Relaxed structures from a DFT study of interstitial Cr at the Frank partial of interstitial type in Si (Fd-3m)

They can include metastable forms and reference structures, such as a clean host or a free molecule. Learned potentials proposed many of the starting structures, and made any amorphous part.

The defect in the dipole's cell (CrSi624, net moment 4 μB), relaxed in r2SCAN:
625
Lattice="20.0514 -20.3168 -0.0005 20.2121 20.3168 -0.0013 0 0 15.3992" pbc="T T T"
Si 25.356 -12.39 0.02
Si 18.639 -9.756 0.018
Si 14.106 -9.155 0.003
Si 20.889 -9.01 0.039
Si 14.131 -6.763 0.042
Si 25.561 6.78 0.041
Si 18.804 9.02 0.039
Si 25.589 9.172 0.002
Si 21.054 9.768 0.017
Si 14.343 12.398 0.022
Si 25.371 -10.046 0.058
Si 27.659 -9.516 0.103
Si 27.657 -7.13 0.118
Si 20.914 -6.66 0.079
Si 29.932 -6.571 0.138
Si 23.193 -5.973 0.099
Si 16.364 -5.893 0.067
Si 23.228 -3.598 0.136
Si 16.38 -3.514 0.118
Si 11.803 -2.806 0.12
Si 18.656 -2.736 0.128
Si 21.033 2.749 0.127
Si 27.875 2.838 0.113
Si 23.308 3.529 0.116
Si 16.451 3.607 0.14
Si 23.329 5.908 0.066
Si 16.497 5.982 0.1
Si 9.775 6.563 0.132
Si 18.776 6.669 0.079
Si 12.041 7.143 0.12
Si 12.04 9.524 0.104
Si 14.325 10.054 0.06
Si 29.927 -4.166 0.168
Si 25.509 -2.88 0.15
Si 18.708 -0.365 0.192
Si 20.981 0.378 0.191
Si 14.165 2.898 0.168
Si 9.757 4.166 0.177
Si 25.49 -0.461 0.265
Si 14.176 0.478 0.281
Si 11.917 -0.292 0.425
Si 27.734 0.331 0.395
Cr 30.877 -1.851 1.476
Si 8.304 -1.339 1.472
Si 31.385 1.379 1.481
Si 6.017 -1.137 1.597
Si 33.67 1.161 1.605
Si 19.748 -19.146 1.748
Si 35.862 -1.954 1.746
Si 33.76 -1.1 1.652
Si 5.955 1.125 1.654
Si 3.845 1.956 1.738
Si 37.813 1.984 1.731
Si 22.093 18.347 1.73
Si 19.946 19.159 1.747
Si 17.554 -15.99 1.835
Si 6.398 -4.772 1.839
Si 8.513 -3.635 1.84
Si 31.179 3.68 1.837
Si 33.3 4.799 1.835
Si 22.14 16.005 1.834
Si 24.115 -16.061 1.868
Si 19.75 -15.201 1.853
Si 26.439 -13.251 1.945
Si 13.068 -13.192 1.866
Si 19.745 -12.87 1.897
Si 15.252 -12.222 1.887
Si 21.982 -12.145 1.919
Si 15.262 -9.864 1.925
Si 10.803 -9.567 1.891
Si 17.492 -9.014 1.946
Si 10.864 -7.192 1.887
Si 33.344 -4.741 1.907
Si 35.637 -4.253 1.871
Si 6.36 4.74 1.897
Si 28.829 7.211 1.886
Si 22.203 9.029 1.946
Si 28.893 9.586 1.89
Si 24.432 9.882 1.924
Si 17.714 12.152 1.92
Si 24.444 12.241 1.886
Si 19.949 12.881 1.897
Si 26.628 13.218 1.865
Si 19.945 15.213 1.853
Si 28.739 -10.439 2.032
Si 22.002 -9.81 1.961
Si 24.279 -9.186 1.986
Si 24.297 -6.823 2.022
Si 17.512 -6.652 1.988
Si 26.579 -6.211 2.048
Si 12.976 -6.02 1.971
Si 19.775 -5.881 2.007
Si 12.971 -3.587 2.035
Si 19.806 -3.518 2.049
Si 24.461 2.745 2.049
Si 19.882 3.53 2.048
Si 26.715 3.607 2.035
Si 19.918 5.893 2.007
Si 26.716 6.04 1.97
Si 13.108 6.209 2.049
Si 22.18 6.666 1.987
Si 15.389 6.827 2.022
Si 8.692 7.498 2.042
Si 15.414 9.19 1.987
Si 17.69 9.817 1.961
Si 10.956 10.439 2.035
Si 13.259 13.249 1.95
Si 31.008 -7.5 2.052
Si 26.564 -3.804 2.075
Si 22.093 -2.788 2.067
Si 15.228 -2.729 2.05
Si 22.12 -0.413 2.124
Si 17.57 0.425 2.124
Si 17.595 2.801 2.068
Si 10.791 3.158 2.137
Si 13.07 3.802 2.084
Si 28.84 -3.218 2.172
Si 15.305 -0.335 2.178
Si 24.384 0.352 2.176
Si 28.751 -0.684 2.395
Si 10.879 0.721 2.425
Si 8.829 -0.068 3.334
Si 30.829 0.134 3.351
Si 5.041 -1.93 3.543
Si 34.658 1.952 3.546
Si 32.531 -1.576 3.574
Si 2.886 -1.16 3.645
Si 36.81 1.175 3.647
Si 7.155 1.596 3.574
Si 20.76 -18.342 3.678
Si 36.853 -1.138 3.667
Si 2.846 1.153 3.662
Si 18.938 18.353 3.678
Si 20.827 -15.999 3.774
Si 23.045 -15.262 3.796
Si 16.458 -15.222 3.766
Si 16.419 -12.899 3.808
Si 23.073 -12.949 3.841
Si 18.634 -12.096 3.826
Si 11.95 -10.223 3.817
Si 9.714 -6.539 3.802
Si 5.193 -4.22 3.755
Si 9.738 -4.151 3.788
Si 32.247 -3.878 3.824
Si 7.443 3.882 3.819
Si 29.956 4.174 3.791
Si 34.499 4.241 3.753
Si 29.981 6.562 3.802
Si 32.109 7.73 3.795
Si 27.746 10.244 3.815
Si 21.061 12.109 3.825
Si 27.799 12.608 3.795
Si 23.276 12.915 3.807
Si 16.623 12.954 3.843
Si 23.236 15.238 3.765
Si 16.653 15.268 3.8
Si 18.869 16.011 3.774
Si 25.353 -12.393 3.871
Si 25.368 -10.05 3.909
Si 18.64 -9.755 3.868
Si 14.106 -9.154 3.853
Si 20.89 -9.01 3.889
Si 14.131 -6.762 3.892
Si 20.915 -6.659 3.929
Si 16.364 -5.893 3.917
Si 23.329 5.908 3.916
Si 18.776 6.669 3.929
Si 25.561 6.781 3.891
Si 18.804 9.02 3.889
Si 25.589 9.173 3.852
Si 21.054 9.768 3.867
Si 14.325 10.053 3.911
Si 14.344 12.396 3.876
Si 27.653 -9.522 3.953
Si 27.649 -7.14 3.973
Si 29.919 -6.578 3.995
Si 23.194 -5.973 3.951
Si 23.232 -3.597 3.991
Si 16.38 -3.513 3.968
Si 25.516 -2.884 4.026
Si 11.803 -2.806 3.97
Si 18.656 -2.736 3.978
Si 18.708 -0.364 4.042
Si 20.981 0.378 4.041
Si 21.033 2.749 3.977
Si 27.893 2.833 3.968
Si 14.165 2.898 4.018
Si 23.309 3.529 3.967
Si 16.451 3.607 3.99
Si 9.756 4.166 4.027
Si 16.497 5.982 3.95
Si 9.775 6.562 3.982
Si 12.041 7.142 3.971
Si 12.04 9.523 3.957
Si 29.933 -4.186 4.053
Si 25.523 -0.464 4.125
Si 14.176 0.478 4.13
Si 11.917 -0.292 4.275
Si 27.789 0.319 4.291
Si 8.305 -1.339 5.321
Si 6.017 -1.137 5.446
Si 33.679 1.154 5.443
Si 31.396 1.369 5.353
Si 33.739 -1.107 5.511
Si 5.955 1.125 5.504
Si 19.748 -19.146 5.599
Si 35.846 -1.951 5.583
Si 3.845 1.955 5.588
Si 37.814 1.984 5.583
Si 22.095 18.347 5.58
Si 19.948 19.159 5.598
Si 24.115 -16.061 5.718
Si 17.554 -15.99 5.685
Si 19.75 -15.201 5.703
Si 13.067 -13.196 5.718
Si 19.746 -12.87 5.747
Si 15.251 -12.223 5.738
Si 10.803 -9.567 5.741
Si 10.863 -7.191 5.737
Si 6.398 -4.773 5.689
Si 35.629 -4.251 5.719
Si 8.513 -3.635 5.69
Si 31.178 3.667 5.696
Si 6.36 4.739 5.747
Si 33.297 4.794 5.689
Si 28.829 7.212 5.736
Si 28.892 9.587 5.74
Si 24.444 12.241 5.736
Si 19.949 12.881 5.747
Si 26.628 13.217 5.715
Si 19.945 15.213 5.703
Si 22.14 16.005 5.684
Si 26.439 -13.252 5.795
Si 21.982 -12.144 5.769
Si 15.262 -9.865 5.775
Si 22.003 -9.809 5.811
Si 24.28 -9.184 5.836
Si 17.492 -9.014 5.796
Si 17.512 -6.652 5.838
Si 12.976 -6.02 5.821
Si 33.334 -4.737 5.757
Si 26.717 6.039 5.818
Si 22.18 6.666 5.837
Si 22.203 9.029 5.795
Si 15.414 9.19 5.838
Si 17.69 9.817 5.812
Si 24.433 9.882 5.774
Si 17.714 12.152 5.771
Si 13.253 13.253 5.798
Si 28.738 -10.441 5.882
Si 31.003 -7.504 5.903
Si 24.301 -6.821 5.872
Si 26.582 -6.204 5.9
Si 19.774 -5.881 5.858
Si 26.618 -3.797 5.934
Si 12.971 -3.587 5.885
Si 19.806 -3.518 5.899
Si 22.092 -2.789 5.919
Si 15.228 -2.729 5.9
Si 24.463 2.745 5.897
Si 17.595 2.801 5.917
Si 19.882 3.53 5.898
Si 26.718 3.606 5.884
Si 13.07 3.802 5.934
Si 19.918 5.893 5.856
Si 13.108 6.208 5.899
Si 15.389 6.827 5.872
Si 8.691 7.497 5.892
Si 10.955 10.436 5.887
Si 28.895 -3.151 5.998
Si 22.123 -0.413 5.97
Si 15.306 -0.336 6.028
Si 17.57 0.425 5.974
Si 24.389 0.351 6.023
Si 10.791 3.158 5.987
Si 28.817 -0.713 6.283
Si 10.879 0.72 6.275
Si 8.828 -0.068 7.184
Si 30.86 0.081 7.198
Si 5.043 -1.93 7.393
Si 32.527 -1.59 7.417
Si 7.155 1.596 7.424
Si 34.652 1.943 7.396
Si 20.76 -18.342 7.529
Si 2.889 -1.16 7.495
Si 36.843 -1.142 7.509
Si 2.846 1.153 7.512
Si 36.806 1.172 7.495
Si 18.93 18.353 7.523
Si 20.827 -15.999 7.624
Si 23.045 -15.262 7.646
Si 16.457 -15.224 7.616
Si 5.193 -4.22 7.605
Si 9.737 -4.151 7.638
Si 29.948 4.173 7.642
Si 34.499 4.234 7.603
Si 32.107 7.729 7.645
Si 27.799 12.607 7.645
Si 23.237 15.238 7.614
Si 16.651 15.27 7.647
Si 18.867 16.011 7.623
Si 16.418 -12.901 7.658
Si 23.073 -12.949 7.691
Si 25.353 -12.393 7.72
Si 18.633 -12.097 7.676
Si 11.949 -10.225 7.667
Si 18.639 -9.756 7.718
Si 14.106 -9.155 7.703
Si 20.889 -9.01 7.739
Si 14.131 -6.763 7.742
Si 9.714 -6.539 7.652
Si 32.245 -3.875 7.673
Si 7.444 3.881 7.669
Si 29.978 6.56 7.652
Si 25.562 6.78 7.741
Si 18.804 9.02 7.739
Si 25.589 9.172 7.702
Si 21.054 9.768 7.717
Si 27.747 10.243 7.666
Si 21.062 12.109 7.675
Si 14.341 12.398 7.723
Si 23.276 12.916 7.657
Si 16.621 12.956 7.692
Si 25.368 -10.05 7.759
Si 27.654 -9.521 7.803
Si 27.651 -7.14 7.821
Si 20.915 -6.659 7.779
Si 29.915 -6.559 7.837
Si 23.194 -5.973 7.8
Si 16.364 -5.893 7.767
Si 23.237 -3.598 7.839
Si 16.38 -3.514 7.818
Si 11.802 -2.806 7.82
Si 18.656 -2.736 7.828
Si 21.034 2.749 7.826
Si 27.887 2.823 7.817
Si 23.31 3.528 7.815
Si 16.451 3.606 7.839
Si 23.33 5.908 7.765
Si 16.497 5.982 7.8
Si 9.775 6.562 7.832
Si 18.776 6.669 7.778
Si 12.04 7.141 7.822
Si 12.04 9.522 7.807
Si 14.324 10.055 7.76
Si 29.933 -4.162 7.884
Si 25.522 -2.888 7.866
Si 18.709 -0.365 7.89
Si 20.983 0.377 7.888
Si 14.165 2.898 7.868
Si 9.756 4.165 7.877
Si 25.512 -0.468 7.976
Si 14.176 0.478 7.98
Si 11.917 -0.292 8.124
Si 27.768 0.307 8.123
Si 8.304 -1.339 9.172
Si 31.385 1.359 9.18
Si 6.017 -1.137 9.297
Si 33.742 -1.113 9.335
Si 33.671 1.149 9.296
Si 19.746 -19.146 9.448
Si 35.849 -1.947 9.436
Si 5.955 1.125 9.354
Si 3.845 1.955 9.438
Si 37.811 1.983 9.431
Si 22.094 18.347 9.427
Si 19.947 19.159 9.442
Si 17.553 -15.991 9.535
Si 6.398 -4.772 9.539
Si 8.513 -3.635 9.54
Si 31.176 3.655 9.54
Si 33.293 4.79 9.536
Si 22.14 16.005 9.533
Si 24.115 -16.061 9.568
Si 19.75 -15.202 9.553
Si 26.439 -13.251 9.644
Si 13.065 -13.2 9.566
Si 19.745 -12.87 9.597
Si 15.25 -12.225 9.587
Si 21.982 -12.144 9.619
Si 15.261 -9.867 9.625
Si 10.803 -9.568 9.591
Si 17.491 -9.015 9.646
Si 10.863 -7.192 9.587
Si 33.334 -4.734 9.598
Si 35.629 -4.247 9.568
Si 6.36 4.74 9.597
Si 28.83 7.209 9.588
Si 22.203 9.029 9.645
Si 28.893 9.585 9.591
Si 24.432 9.883 9.623
Si 17.714 12.153 9.619
Si 24.444 12.241 9.585
Si 19.949 12.881 9.596
Si 26.628 13.218 9.565
Si 13.253 13.257 9.646
Si 19.945 15.213 9.552
Si 28.738 -10.44 9.731
Si 22.003 -9.809 9.661
Si 24.28 -9.184 9.686
Si 31.001 -7.493 9.745
Si 24.302 -6.821 9.721
Si 17.512 -6.653 9.688
Si 26.582 -6.203 9.747
Si 12.976 -6.021 9.671
Si 19.774 -5.882 9.707
Si 12.971 -3.587 9.735
Si 19.807 -3.518 9.748
Si 15.227 -2.729 9.749
Si 24.461 2.743 9.747
Si 19.881 3.53 9.747
Si 26.716 3.604 9.731
Si 19.918 5.893 9.706
Si 26.717 6.038 9.669
Si 13.109 6.208 9.749
Si 22.179 6.667 9.686
Si 15.389 6.828 9.722
Si 8.692 7.497 9.742
Si 15.414 9.191 9.686
Si 17.69 9.818 9.661
Si 10.954 10.444 9.734
Si 26.617 -3.796 9.781
Si 28.893 -3.149 9.839
Si 22.093 -2.789 9.766
Si 22.118 -0.414 9.822
Si 17.569 0.425 9.822
Si 17.595 2.801 9.767
Si 10.791 3.158 9.836
Si 13.07 3.802 9.784
Si 15.305 -0.336 9.877
Si 24.382 0.349 9.873
Si 28.803 -0.711 10.121
Si 10.88 0.721 10.125
Si 8.829 -0.068 11.034
Si 30.851 0.077 11.033
Si 5.039 -1.93 11.243
Si 32.522 -1.591 11.238
Si 34.65 1.95 11.238
Si 2.884 -1.16 11.345
Si 36.804 1.174 11.347
Si 7.156 1.596 11.274
Si 20.759 -18.342 11.378
Si 36.857 -1.14 11.354
Si 2.845 1.153 11.362
Si 18.941 18.354 11.373
Si 20.827 -15.999 11.473
Si 23.045 -15.262 11.496
Si 16.457 -15.223 11.466
Si 16.418 -12.9 11.508
Si 23.073 -12.948 11.541
Si 18.634 -12.097 11.526
Si 11.949 -10.227 11.517
Si 9.714 -6.538 11.502
Si 5.193 -4.22 11.454
Si 9.737 -4.15 11.488
Si 32.243 -3.874 11.516
Si 7.444 3.882 11.519
Si 29.952 4.163 11.49
Si 34.498 4.24 11.452
Si 29.981 6.554 11.503
Si 32.107 7.726 11.495
Si 27.745 10.245 11.515
Si 21.061 12.109 11.525
Si 27.798 12.608 11.494
Si 23.275 12.915 11.507
Si 16.622 12.957 11.541
Si 23.236 15.238 11.464
Si 16.652 15.27 11.493
Si 18.868 16.011 11.472
Si 25.354 -12.392 11.57
Si 25.369 -10.049 11.608
Si 18.639 -9.756 11.568
Si 14.105 -9.156 11.553
Si 20.89 -9.01 11.589
Si 14.13 -6.764 11.592
Si 20.915 -6.659 11.629
Si 23.195 -5.973 11.649
Si 16.363 -5.894 11.616
Si 23.328 5.909 11.614
Si 16.497 5.982 11.65
Si 18.776 6.669 11.628
Si 25.56 6.782 11.588
Si 18.805 9.02 11.588
Si 25.589 9.173 11.551
Si 21.054 9.768 11.567
Si 14.324 10.056 11.609
Si 14.343 12.4 11.569
Si 27.654 -9.52 11.652
Si 27.651 -7.138 11.668
Si 29.915 -6.558 11.684
Si 29.931 -4.16 11.727
Si 23.235 -3.597 11.688
Si 16.379 -3.514 11.667
Si 25.52 -2.887 11.712
Si 11.803 -2.806 11.669
Si 18.655 -2.736 11.676
Si 18.705 -0.365 11.74
Si 20.977 0.378 11.736
Si 21.031 2.749 11.676
Si 27.885 2.823 11.665
Si 14.166 2.897 11.718
Si 23.307 3.529 11.663
Si 16.451 3.606 11.689
Si 9.757 4.166 11.727
Si 9.776 6.563 11.682
Si 12.041 7.143 11.67
Si 12.04 9.525 11.653
Si 25.508 -0.467 11.825
Si 14.176 0.478 11.83
Si 11.917 -0.292 11.975
Si 27.765 0.31 11.967
Si 8.303 -1.339 13.021
Si 31.38 1.338 13.026
Si 6.016 -1.137 13.146
Si 33.776 -1.089 13.117
Si 33.67 1.168 13.145
Si 5.955 1.125 13.204
Si 19.746 -19.145 13.299
Si 35.868 -1.95 13.281
Si 3.845 1.956 13.287
Si 37.811 1.984 13.281
Si 22.092 18.347 13.28
Si 19.945 19.16 13.297
Si 24.115 -16.061 13.418
Si 17.554 -15.991 13.384
Si 19.751 -15.201 13.402
Si 13.063 -13.203 13.417
Si 19.746 -12.87 13.446
Si 15.249 -12.227 13.437
Si 10.803 -9.567 13.44
Si 10.863 -7.192 13.436
Si 6.397 -4.772 13.389
Si 33.339 -4.735 13.433
Si 35.634 -4.248 13.417
Si 8.513 -3.635 13.389
Si 31.173 3.642 13.395
Si 6.36 4.74 13.447
Si 33.291 4.784 13.387
Si 28.828 7.212 13.434
Si 28.892 9.587 13.439
Si 24.444 12.241 13.435
Si 19.949 12.882 13.446
Si 26.628 13.218 13.415
Si 19.945 15.213 13.402
Si 22.14 16.005 13.383
Si 26.44 -13.251 13.494
Si 21.983 -12.144 13.469
Si 15.26 -9.868 13.475
Si 22.004 -9.808 13.51
Si 24.281 -9.183 13.535
Si 17.491 -9.016 13.496
Si 17.511 -6.654 13.537
Si 12.976 -6.02 13.52
Si 26.714 6.042 13.516
Si 22.18 6.666 13.536
Si 22.203 9.029 13.495
Si 15.414 9.191 13.536
Si 17.69 9.817 13.511
Si 24.432 9.882 13.473
Si 17.714 12.153 13.468
Si 13.256 13.255 13.496
Si 28.739 -10.439 13.58
Si 31.005 -7.496 13.589
Si 24.302 -6.819 13.571
Si 26.584 -6.201 13.596
Si 19.773 -5.882 13.556
Si 26.614 -3.795 13.626
Si 12.971 -3.587 13.584
Si 19.804 -3.519 13.597
Si 22.089 -2.789 13.613
Si 15.228 -2.729 13.6
Si 24.457 2.746 13.595
Si 17.595 2.801 13.617
Si 19.882 3.53 13.598
Si 26.711 3.61 13.575
Si 13.07 3.803 13.633
Si 19.918 5.893 13.556
Si 13.108 6.209 13.598
Si 15.389 6.828 13.571
Si 8.692 7.498 13.592
Si 10.956 10.441 13.582
Si 28.891 -3.143 13.681
Si 22.11 -0.413 13.668
Si 15.305 -0.336 13.728
Si 17.57 0.425 13.674
Si 24.369 0.352 13.714
Si 10.791 3.158 13.686
Si 28.802 -0.703 13.972
Si 10.879 0.72 13.974
Si 8.829 -0.068 14.883
Si 30.862 0.066 14.91
Si 5.041 -1.93 15.093
Si 32.649 -1.585 15.059
Si 7.155 1.596 15.123
Si 34.649 1.946 15.098
Si 20.761 -18.341 15.227
Si 2.887 -1.16 15.195
Si 36.844 -1.138 15.214
Si 2.846 1.154 15.211
Si 36.804 1.175 15.196
Si 18.931 18.355 15.227
Si 20.828 -15.998 15.323
Si 23.046 -15.261 15.345
Si 16.459 -15.223 15.315
Si 5.193 -4.22 15.304
Si 9.737 -4.151 15.337
Si 29.944 4.173 15.335
Si 34.5 4.238 15.301
Si 29.978 6.561 15.349
Si 32.106 7.729 15.344
Si 27.799 12.607 15.344
Si 23.236 15.238 15.314
Si 16.653 15.269 15.345
Si 18.868 16.011 15.322
Si 16.418 -12.9 15.357
Si 23.075 -12.947 15.39
Si 18.634 -12.097 15.375
Si 11.949 -10.224 15.366
Si 9.714 -6.539 15.351
Si 32.267 -3.879 15.373
Si 7.444 3.881 15.368
Si 27.746 10.243 15.365
Si 21.061 12.109 15.375
Si 23.276 12.915 15.356
Si 16.623 12.955 15.391
